Relaxed surfaces of Nb2AlIn4 (P4/mbm)

Miller indices refer to the conventional cell with roughly a = 9.9 Å, c = 2.9 Å. A slab's termination, or an adsorbate's site, needn't be the most stable one. Unless it was free, the lattice is the bulk crystal's, which may come from another functional.

A (110) slab (4 Al, 16 In and 8 Nb atoms), relaxed in r2SCAN:
28
Lattice="2.9494 0 0 0 14.0537 0 0 0 26.7942" pbc="T T F"
In 0 8.968 7.237
In 0 12.112 7.237
Nb 1.475 3.513 7.65
In 0 1.016 8.172
In 0 6.011 8.172
Al 0 10.54 9.734
Al 0 3.513 9.923
Nb 1.475 8.086 9.912
Nb 1.475 12.995 9.912
In 0 1.039 11.433
In 0 5.988 11.433
In 0 8.992 12.33
In 0 12.089 12.33
Nb 1.475 3.513 12.375
Nb 1.475 10.54 14.419
In 0 1.965 14.464
In 0 5.062 14.464
In 0 8.065 15.362
In 0 13.015 15.362
Nb 1.475 1.059 16.882
Nb 1.475 5.968 16.882
Al 0 10.54 16.871
Al 0 3.513 17.06
In 0 8.043 18.622
In 0 13.037 18.622
Nb 1.475 10.54 19.144
In 0 1.941 19.557
In 0 5.085 19.557

A (110) slab with H added as an adsorbate (12 Al, 1 H, 48 In and 24 Nb atoms), relaxed in r2SCAN with the first 42 atoms held:
85
Lattice="8.8482 0 0 0 14.0537 0 0 0 26.7942" pbc="T T F"
In 0 8.968 5.987
In 2.949 8.968 5.987
In 5.899 8.968 5.987
In 0 12.112 5.987
In 2.949 12.112 5.987
In 5.899 12.112 5.987
Nb 1.475 3.513 6.4
Nb 4.424 3.513 6.4
Nb 7.374 3.513 6.4
In 0 1.016 6.922
In 2.949 1.016 6.922
In 5.899 1.016 6.922
In 0 6.011 6.922
In 2.949 6.011 6.922
In 5.899 6.011 6.922
Al 0 10.54 8.484
Al 2.949 10.54 8.484
Al 5.899 10.54 8.484
Al 0 3.513 8.673
Al 2.949 3.513 8.673
Al 5.899 3.513 8.673
Nb 1.475 8.086 8.662
Nb 4.424 8.086 8.662
Nb 7.374 8.086 8.662
Nb 1.475 12.995 8.662
Nb 4.424 12.995 8.662
Nb 7.374 12.995 8.662
In 0 1.039 10.183
In 2.949 1.039 10.183
In 5.899 1.039 10.183
In 0 5.988 10.183
In 2.949 5.988 10.183
In 5.899 5.988 10.183
Nb 1.475 3.513 11.125
Nb 4.424 3.513 11.125
Nb 7.374 3.513 11.125
In 0 8.992 11.08
In 2.949 8.992 11.08
In 5.899 8.992 11.08
In 0 12.089 11.08
In 2.949 12.089 11.08
In 5.899 12.089 11.08
In 0 1.958 13.208
In 2.952 1.961 13.212
In 5.897 1.961 13.212
In 0 5.067 13.209
In 2.951 5.063 13.213
In 5.897 5.063 13.213
Nb 1.478 10.538 13.179
Nb 4.424 10.538 13.172
Nb 7.37 10.538 13.179
In 0 8.056 14.085
In 2.949 8.07 14.119
In 5.899 8.07 14.119
In 0 13.021 14.086
In 2.949 13.007 14.117
In 5.899 13.007 14.117
Nb 1.48 1.061 15.631
Nb 4.424 1.054 15.63
Nb 7.368 1.061 15.631
Nb 1.481 5.961 15.633
Nb 4.424 5.967 15.632
Nb 7.367 5.961 15.633
Al 0 10.54 15.623
Al 2.949 10.538 15.638
Al 5.9 10.538 15.638
Al 0 3.511 15.777
Al 2.956 3.511 15.81
Al 5.892 3.511 15.81
In 0 8.035 17.285
In 0 13.043 17.29
In 2.945 8.056 17.392
In 5.903 8.056 17.392
In 2.945 13.019 17.389
In 5.903 13.019 17.389
Nb 4.424 10.538 17.895
Nb 1.411 10.537 17.955
Nb 7.437 10.537 17.955
In 2.952 1.924 18.308
In 5.896 1.924 18.308
In 0 1.964 18.287
In 0 5.057 18.287
In 2.953 5.096 18.309
In 5.895 5.096 18.309
H 0 10.54 19.271

A (110) slab with N added as an adsorbate (12 Al, 48 In, 1 N and 24 Nb atoms), relaxed in r2SCAN with the first 42 atoms held:
85
Lattice="8.8482 0 0 0 14.0537 0 0 0 26.7942" pbc="T T F"
In 0 8.968 5.987
In 2.949 8.968 5.987
In 5.899 8.968 5.987
In 0 12.112 5.987
In 2.949 12.112 5.987
In 5.899 12.112 5.987
Nb 1.475 3.513 6.4
Nb 4.424 3.513 6.4
Nb 7.374 3.513 6.4
In 0 1.016 6.922
In 2.949 1.016 6.922
In 5.899 1.016 6.922
In 0 6.011 6.922
In 2.949 6.011 6.922
In 5.899 6.011 6.922
Al 0 10.54 8.484
Al 2.949 10.54 8.484
Al 5.899 10.54 8.484
Al 0 3.513 8.673
Al 2.949 3.513 8.673
Al 5.899 3.513 8.673
Nb 1.475 8.086 8.662
Nb 4.424 8.086 8.662
Nb 7.374 8.086 8.662
Nb 1.475 12.995 8.662
Nb 4.424 12.995 8.662
Nb 7.374 12.995 8.662
In 0 1.039 10.183
In 2.949 1.039 10.183
In 5.899 1.039 10.183
In 0 5.988 10.183
In 2.949 5.988 10.183
In 5.899 5.988 10.183
Nb 1.475 3.513 11.125
Nb 4.424 3.513 11.125
Nb 7.374 3.513 11.125
In 0 8.992 11.08
In 2.949 8.992 11.08
In 5.899 8.992 11.08
In 0 12.089 11.08
In 2.949 12.089 11.08
In 5.899 12.089 11.08
In 0 1.955 13.199
In 2.953 1.968 13.214
In 5.895 1.968 13.214
In 0 5.072 13.199
In 2.953 5.059 13.214
In 5.895 5.059 13.214
Nb 1.486 10.54 13.201
Nb 4.424 10.54 13.159
Nb 7.362 10.54 13.201
In 0 8.042 14.023
In 0 13.039 14.023
In 2.951 8.075 14.13
In 5.898 8.075 14.13
In 2.951 13.006 14.13
In 5.898 13.006 14.13
Nb 1.483 1.064 15.619
Nb 4.424 1.062 15.632
Nb 7.365 1.064 15.619
Nb 1.483 5.963 15.619
Nb 4.424 5.965 15.632
Nb 7.365 5.963 15.619
Al 0 10.54 15.634
Al 3.024 10.54 15.633
Al 5.824 10.54 15.633
Al 0 3.513 15.782
Al 2.962 3.513 15.827
Al 5.886 3.513 15.827
In 0 8.028 17.139
In 0 13.052 17.139
In 2.947 8.053 17.395
In 5.901 8.053 17.395
In 2.947 13.028 17.395
In 5.901 13.028 17.395
Nb 1.443 10.54 18.038
Nb 4.424 10.54 17.959
Nb 7.405 10.54 18.038
In 2.947 1.929 18.329
In 5.901 1.929 18.329
In 0 1.982 18.307
In 0 5.045 18.307
In 2.947 5.098 18.329
In 5.901 5.098 18.329
N 0 10.54 19.268

A (211) slab with H added as an adsorbate (16 Al, 1 H, 64 In and 32 Nb atoms), relaxed in r2SCAN with the first 59 atoms held:
113
Lattice="11.5564 0 0 3.011 20.512 0 0 0 24.6098" pbc="T T F"
In 11.125 6.602 6.042
Al 7.878 0.878 6.46
In 12.049 16.668 6.549
In 11.33 1.55 6.816
In 2.582 8.909 6.764
In 12.96 11.842 6.913
In 9.849 18.599 6.948
In 4.182 19.291 6.903
In 8.361 8.349 6.959
Nb 11.243 9.399 7.135
In 4.941 0.487 7.222
In 9.411 3.973 7.222
In 10.833 14.109 7.189
Nb 12.787 19.611 7.243
In 6.406 10.623 7.396
In 5.159 13.433 7.417
In 3.582 3.191 7.47
Al 3.255 6.034 7.485
Nb 5.376 7.949 7.457
Al 4.91 16.313 7.525
Nb 6.877 18.304 7.524
Nb 0.92 4.338 7.561
Nb 2.555 14.637 7.581
Nb 6.713 2.863 7.912
Nb 8.216 12.973 7.887
In 8.359 15.895 8.067
In 6.935 5.691 8.271
Al 10.452 11.559 8.578
In 12.276 7.098 8.657
In 13.933 17.376 8.671
Al 9.005 1.348 8.75
In 3.984 9.584 9.39
In 1.214 2.154 9.475
Nb 12.539 9.905 9.474
In 2.782 12.405 9.481
In 5.534 19.902 9.489
In 9.754 8.795 9.58
In 11.276 19.034 9.637
Nb 14.063 20.173 9.571
Al 4.524 6.702 9.842
Nb 6.723 8.421 9.761
Nb 8.233 18.727 9.762
In 10.795 4.549 9.938
Nb 2.246 4.935 9.935
In 12.296 14.806 9.86
Nb 3.796 15.179 9.929
Al 6.074 16.98 9.871
In 6.291 0.951 10.048
In 5.014 3.863 10.12
In 7.815 11.154 10.077
In 6.524 14.08 10.069
Nb 7.983 3.436 10.25
Nb 9.45 13.634 10.169
In 9.834 16.522 10.827
In 8.388 6.304 10.924
Al 11.786 12.128 10.995
Al 10.309 1.892 11.115
In 2.151 7.715 11.185
In 3.715 18.009 11.283
Nb 1.092 0.385 11.935
Nb 2.557 10.583 11.861
In 2.717 2.87 12.032
In 5.527 10.156 11.987
In 7.012 20.443 12.014
In 4.255 13.074 12.062
Nb 8.295 9.083 12.174
In 11.303 9.472 12.172
Al 7.481 17.558 12.242
Nb 9.754 19.351 12.214
Nb 3.814 5.601 12.347
Al 6.017 7.313 12.268
In 12.805 19.742 12.251
Nb 5.326 15.813 12.357
In 0.783 5.22 12.525
Nb 11.047 14.351 12.534
In 2.282 15.499 12.468
In 7.774 1.617 12.625
Nb 9.561 4.121 12.635
In 9.321 11.865 12.628
In 8.025 14.636 12.63
In 6.55 4.422 12.726
Al 13.096 12.673 13.358
In 11.222 17.148 13.387
Al 11.629 2.45 13.537
In 9.812 6.922 13.458
In 3.608 8.336 13.837
In 5.204 18.642 14.052
Nb 2.316 1.048 14.207
Nb 3.841 11.164 14.194
Nb 9.622 9.683 14.546
In 5.37 0.628 14.61
Al 7.28 7.991 14.624
In 6.964 10.833 14.636
Nb 6.703 16.245 14.6
Al 8.704 18.211 14.62
Nb 10.981 19.877 14.584
In 4.128 3.406 14.705
Nb 5.16 6.08 14.651
In 12.697 10.056 14.888
In 5.623 13.545 14.887
Nb 12.332 14.926 14.866
In 14.245 20.394 14.915
Nb 10.853 4.625 14.969
In 2.181 5.684 15.139
In 9.134 2.176 15.213
In 9.402 15.257 15.198
In 3.705 15.952 15.151
In 7.956 5.105 15.346
In 10.766 12.477 15.274
Al 2.694 13.16 15.637
In 12.998 17.827 15.612
H 10.033 18.713 15.737
In 11.025 7.432 16.046

A (211) slab with H added as an adsorbate (16 Al, 1 H, 64 In and 32 Nb atoms), relaxed in r2SCAN with the first 59 atoms held:
113
Lattice="11.5564 0 0 3.011 20.512 0 0 0 24.6098" pbc="T T F"
In 11.125 6.602 6.042
Al 7.878 0.878 6.46
In 12.049 16.668 6.549
In 11.33 1.55 6.816
In 2.582 8.909 6.764
In 12.96 11.842 6.913
In 9.849 18.599 6.948
In 4.182 19.291 6.903
In 8.361 8.349 6.959
Nb 11.243 9.399 7.135
In 4.941 0.487 7.222
In 9.411 3.973 7.222
In 10.833 14.109 7.189
Nb 12.787 19.611 7.243
In 6.406 10.623 7.396
In 5.159 13.433 7.417
In 3.582 3.191 7.47
Al 3.255 6.034 7.485
Nb 5.376 7.949 7.457
Al 4.91 16.313 7.525
Nb 6.877 18.304 7.524
Nb 0.92 4.338 7.561
Nb 2.555 14.637 7.581
Nb 6.713 2.863 7.912
Nb 8.216 12.973 7.887
In 8.359 15.895 8.067
In 6.935 5.691 8.271
Al 10.452 11.559 8.578
In 12.276 7.098 8.657
In 13.933 17.376 8.671
Al 9.005 1.348 8.75
In 3.984 9.584 9.39
In 1.214 2.154 9.475
Nb 12.539 9.905 9.474
In 2.782 12.405 9.481
In 5.534 19.902 9.489
In 9.754 8.795 9.58
In 11.276 19.034 9.637
Nb 14.063 20.173 9.571
Al 4.524 6.702 9.842
Nb 6.723 8.421 9.761
Nb 8.233 18.727 9.762
In 10.795 4.549 9.938
Nb 2.246 4.935 9.935
In 12.296 14.806 9.86
Nb 3.796 15.179 9.929
Al 6.074 16.98 9.871
In 6.291 0.951 10.048
In 5.014 3.863 10.12
In 7.815 11.154 10.077
In 6.524 14.08 10.069
Nb 7.983 3.436 10.25
Nb 9.45 13.634 10.169
In 9.834 16.522 10.827
In 8.388 6.304 10.924
Al 11.786 12.128 10.995
Al 10.309 1.892 11.115
In 2.151 7.715 11.185
In 3.715 18.009 11.283
Nb 2.542 10.589 11.849
Nb 1.091 0.385 11.94
In 2.734 2.865 12.027
In 5.51 10.144 12.008
In 7.027 20.451 12.047
In 4.243 13.067 12.061
Nb 8.275 9.082 12.19
In 11.296 9.485 12.177
Al 7.475 17.551 12.238
Nb 9.753 19.354 12.181
Nb 3.827 5.61 12.337
Al 6.031 7.311 12.276
Nb 5.314 15.803 12.349
In 12.813 19.73 12.254
In 0.815 5.218 12.529
Nb 11.037 14.357 12.541
In 13.827 15.493 12.477
In 7.757 1.619 12.629
Nb 9.576 4.115 12.631
In 9.323 11.865 12.633
In 8.013 14.628 12.623
In 6.557 4.423 12.722
In 9.902 6.93 13.4
Al 13.077 12.662 13.366
In 11.17 17.158 13.437
Al 11.646 2.452 13.515
In 3.55 8.314 13.834
In 5.194 18.642 14.045
Nb 2.328 1.057 14.23
Nb 3.795 11.161 14.187
Nb 10.998 19.896 14.532
Nb 9.613 9.675 14.576
In 6.964 10.831 14.641
Nb 6.669 16.23 14.587
Al 8.631 18.234 14.583
In 5.391 0.616 14.696
In 4.117 3.424 14.682
Nb 5.248 6.122 14.661
Al 7.404 7.945 14.701
In 12.673 10.037 14.913
In 5.583 13.528 14.886
Nb 12.307 14.927 14.873
In 14.283 20.427 14.926
Nb 10.917 4.608 14.974
In 9.151 2.182 15.187
In 2.185 5.677 15.174
In 9.362 15.252 15.209
In 3.7 15.94 15.164
In 8.057 5.119 15.29
In 10.747 12.474 15.296
H 5.815 7.781 15.45
Al 2.655 13.155 15.648
In 13.059 17.868 15.557
In 10.684 7.368 16.151

A (211) slab with N added as an adsorbate (16 Al, 64 In, 1 N and 32 Nb atoms), relaxed in r2SCAN with the first 59 atoms held:
113
Lattice="11.5564 0 0 3.011 20.512 0 0 0 24.6098" pbc="T T F"
In 11.125 6.602 6.042
Al 7.878 0.878 6.46
In 12.049 16.668 6.549
In 11.33 1.55 6.816
In 2.582 8.909 6.764
In 12.96 11.842 6.913
In 9.849 18.599 6.948
In 4.182 19.291 6.903
In 8.361 8.349 6.959
Nb 11.243 9.399 7.135
In 4.941 0.487 7.222
In 9.411 3.973 7.222
In 10.833 14.109 7.189
Nb 12.787 19.611 7.243
In 6.406 10.623 7.396
In 5.159 13.433 7.417
In 3.582 3.191 7.47
Al 3.255 6.034 7.485
Nb 5.376 7.949 7.457
Al 4.91 16.313 7.525
Nb 6.877 18.304 7.524
Nb 0.92 4.338 7.561
Nb 2.555 14.637 7.581
Nb 6.713 2.863 7.912
Nb 8.216 12.973 7.887
In 8.359 15.895 8.067
In 6.935 5.691 8.271
Al 10.452 11.559 8.578
In 12.276 7.098 8.657
In 13.933 17.376 8.671
Al 9.005 1.348 8.75
In 3.984 9.584 9.39
In 1.214 2.154 9.475
Nb 12.539 9.905 9.474
In 2.782 12.405 9.481
In 5.534 19.902 9.489
In 9.754 8.795 9.58
In 11.276 19.034 9.637
Nb 14.063 20.173 9.571
Al 4.524 6.702 9.842
Nb 6.723 8.421 9.761
Nb 8.233 18.727 9.762
In 10.795 4.549 9.938
Nb 2.246 4.935 9.935
In 12.296 14.806 9.86
Nb 3.796 15.179 9.929
Al 6.074 16.98 9.871
In 6.291 0.951 10.048
In 5.014 3.863 10.12
In 7.815 11.154 10.077
In 6.524 14.08 10.069
Nb 7.983 3.436 10.25
Nb 9.45 13.634 10.169
In 9.834 16.522 10.827
In 8.388 6.304 10.924
Al 11.786 12.128 10.995
Al 10.309 1.892 11.115
In 2.151 7.715 11.185
In 3.715 18.009 11.283
Nb 2.565 10.59 11.856
Nb 1.056 0.387 11.984
In 2.728 2.849 12.014
In 5.538 10.163 11.979
In 4.247 13.074 12.052
In 6.994 20.49 12.084
Nb 8.304 9.074 12.182
In 11.314 9.447 12.182
Al 7.442 17.582 12.242
Nb 9.718 19.366 12.186
In 12.783 19.707 12.246
Nb 3.83 5.577 12.346
Al 6.014 7.313 12.256
Nb 5.313 15.805 12.341
In 0.801 5.248 12.499
Nb 11.039 14.355 12.54
In 13.821 15.501 12.474
In 9.334 11.856 12.639
In 8.017 14.64 12.615
In 7.754 1.619 12.653
Nb 9.59 4.093 12.669
In 6.579 4.439 12.68
Al 11.412 2.288 13.445
Al 13.092 12.662 13.365
In 11.135 17.152 13.439
In 9.791 6.86 13.523
In 3.662 8.348 13.845
In 5.211 18.733 14.131
Nb 3.859 11.191 14.183
Nb 2.12 1.319 14.372
Nb 9.615 9.62 14.539
Nb 10.939 19.901 14.544
Nb 5.24 6.059 14.646
Al 7.29 7.955 14.605
In 6.972 10.812 14.627
Nb 6.662 16.239 14.578
Al 8.614 18.224 14.596
In 4.265 3.414 14.738
In 5.281 0.561 14.792
N 0.975 2.942 14.922
In 12.767 10.045 14.893
In 5.614 13.541 14.874
Nb 12.321 14.924 14.875
In 14.192 20.32 14.935
Nb 11.193 4.4 14.974
In 2.361 5.809 15.13
In 3.716 15.963 15.135
In 9.363 15.228 15.214
In 9.065 2.127 15.308
In 7.962 4.981 15.334
In 10.786 12.434 15.277
Al 2.67 13.151 15.65
In 13 17.8 15.569
In 11.462 7.423 15.827

A (211) slab (16 Al, 64 In and 32 Nb atoms), relaxed in r2SCAN with the first 59 atoms held:
112
Lattice="11.5564 0 0 3.011 20.512 0 0 0 24.6098" pbc="T T F"
In 11.125 6.602 6.042
Al 7.878 0.878 6.46
In 12.049 16.668 6.549
In 11.33 1.55 6.816
In 2.582 8.909 6.764
In 12.96 11.842 6.913
In 9.849 18.599 6.948
In 4.182 19.291 6.903
In 8.361 8.349 6.959
Nb 11.243 9.399 7.135
In 4.941 0.487 7.222
In 9.411 3.973 7.222
In 10.833 14.109 7.189
Nb 12.787 19.611 7.243
In 6.406 10.623 7.396
In 5.159 13.433 7.417
In 3.582 3.191 7.47
Al 3.255 6.034 7.485
Nb 5.376 7.949 7.457
Al 4.91 16.313 7.525
Nb 6.877 18.304 7.524
Nb 0.92 4.338 7.561
Nb 2.555 14.637 7.581
Nb 6.713 2.863 7.912
Nb 8.216 12.973 7.887
In 8.359 15.895 8.067
In 6.935 5.691 8.271
Al 10.452 11.559 8.578
In 12.276 7.098 8.657
In 13.933 17.376 8.671
Al 9.005 1.348 8.75
In 3.984 9.584 9.39
In 1.214 2.154 9.475
Nb 12.539 9.905 9.474
In 2.782 12.405 9.481
In 5.534 19.902 9.489
In 9.754 8.795 9.58
In 11.276 19.034 9.637
Nb 14.063 20.173 9.571
Al 4.524 6.702 9.842
Nb 6.723 8.421 9.761
Nb 8.233 18.727 9.762
In 10.795 4.549 9.938
Nb 2.246 4.935 9.935
In 12.296 14.806 9.86
Nb 3.796 15.179 9.929
Al 6.074 16.98 9.871
In 6.291 0.951 10.048
In 5.014 3.863 10.12
In 7.815 11.154 10.077
In 6.524 14.08 10.069
Nb 7.983 3.436 10.25
Nb 9.45 13.634 10.169
In 9.834 16.522 10.827
In 8.388 6.304 10.924
Al 11.786 12.128 10.995
Al 10.309 1.892 11.115
In 2.151 7.715 11.185
In 3.715 18.009 11.283
Nb 1.087 0.387 11.942
Nb 2.553 10.583 11.861
In 2.723 2.865 12.034
In 5.523 10.157 11.989
In 7.025 20.45 12.042
In 4.246 13.069 12.063
Nb 8.291 9.086 12.175
In 11.298 9.47 12.169
Al 7.476 17.552 12.241
Nb 9.753 19.352 12.181
Nb 3.814 5.599 12.348
Al 6.013 7.317 12.265
Nb 5.316 15.805 12.349
In 12.81 19.726 12.251
In 0.783 5.223 12.529
Nb 11.043 14.359 12.538
In 2.274 15.497 12.474
In 7.755 1.615 12.629
Nb 9.556 4.114 12.639
In 9.324 11.867 12.635
In 8.015 14.629 12.62
In 6.554 4.437 12.721
Al 13.087 12.671 13.362
In 11.175 17.156 13.438
Al 11.643 2.46 13.54
In 9.813 6.922 13.457
In 3.601 8.331 13.835
In 5.188 18.635 14.042
Nb 2.321 1.046 14.222
Nb 3.823 11.158 14.198
Nb 9.619 9.682 14.547
Nb 10.995 19.894 14.53
Al 7.276 7.991 14.624
In 6.959 10.834 14.637
Nb 6.672 16.228 14.586
Al 8.642 18.217 14.586
In 5.38 0.585 14.694
In 4.133 3.398 14.712
Nb 5.159 6.074 14.653
In 12.681 10.045 14.888
In 5.598 13.533 14.89
Nb 12.318 14.92 14.867
In 14.271 20.421 14.919
Nb 10.851 4.624 14.971
In 2.181 5.681 15.149
In 9.132 2.181 15.196
In 9.366 15.24 15.205
In 3.701 15.934 15.161
In 10.764 12.469 15.293
In 7.951 5.11 15.351
In 13.058 17.861 15.565
Al 2.661 13.145 15.651
In 10.984 7.423 16.07
